Relaxed structures: Fm-3m Co(100) on Fm-3m HfN(100)

8 cells of Co(100) on 5 of HfN(100), with [010] along [01-3]; the film is strained by +1.9% and +1.9% in the plane and −2.1% along its normal. The learned potential PET-MAD placed the film on the substrate, for up to three pairs of terminations. DFT then relaxed up to 6 Å on each side of the interface, with the rest of the substrate held and the rest of the film rigid, and the same atoms of each slab alone.

The strained slab of Fm-3m Co(100) alone (Co56), relaxed in r2SCAN+rVV10:
56
Lattice="3.192 6.3839 0 -6.3839 3.192 0 0 0 24" pbc="T T F"
Co -0.08 0.814 6.905
Co -3.272 2.41 6.905
Co -0.878 3.208 6.905
Co 1.516 4.006 6.905
Co -4.07 4.804 6.905
Co -1.676 5.602 6.905
Co 0.718 6.4 6.905
Co -2.474 7.996 6.905
Co -1.676 1.612 8.566
Co 0.718 2.41 8.566
Co -4.868 3.208 8.566
Co -2.474 4.006 8.566
Co -0.08 4.804 8.566
Co 2.314 5.602 8.566
Co -3.272 6.4 8.566
Co -0.878 7.198 8.566
Co -0.08 0.814 10.271
Co -3.272 2.41 10.271
Co -0.878 3.208 10.271
Co 1.516 4.006 10.271
Co -4.07 4.804 10.271
Co -1.676 5.602 10.271
Co 0.718 6.4 10.271
Co -2.474 7.996 10.271
Co -1.676 1.612 12
Co 0.718 2.41 12
Co -4.868 3.208 12
Co -2.474 4.006 12
Co -0.08 4.804 12
Co 2.314 5.602 12
Co -3.272 6.4 12
Co -0.878 7.198 12
Co -0.08 0.814 13.715
Co -3.272 2.41 13.715
Co -0.878 3.208 13.715
Co 1.516 4.006 13.715
Co -4.07 4.804 13.715
Co -1.676 5.602 13.715
Co 0.718 6.4 13.715
Co -2.474 7.996 13.715
Co -1.676 1.612 15.429
Co 0.718 2.41 15.429
Co -4.868 3.208 15.429
Co -2.474 4.006 15.429
Co -0.08 4.804 15.429
Co 2.314 5.602 15.429
Co -3.272 6.4 15.429
Co -0.878 7.198 15.429
Co -0.08 0.814 17.144
Co -3.272 2.41 17.144
Co -0.878 3.208 17.144
Co 1.516 4.006 17.144
Co -4.07 4.804 17.144
Co -1.676 5.602 17.144
Co 0.718 6.4 17.144
Co -2.474 7.996 17.144
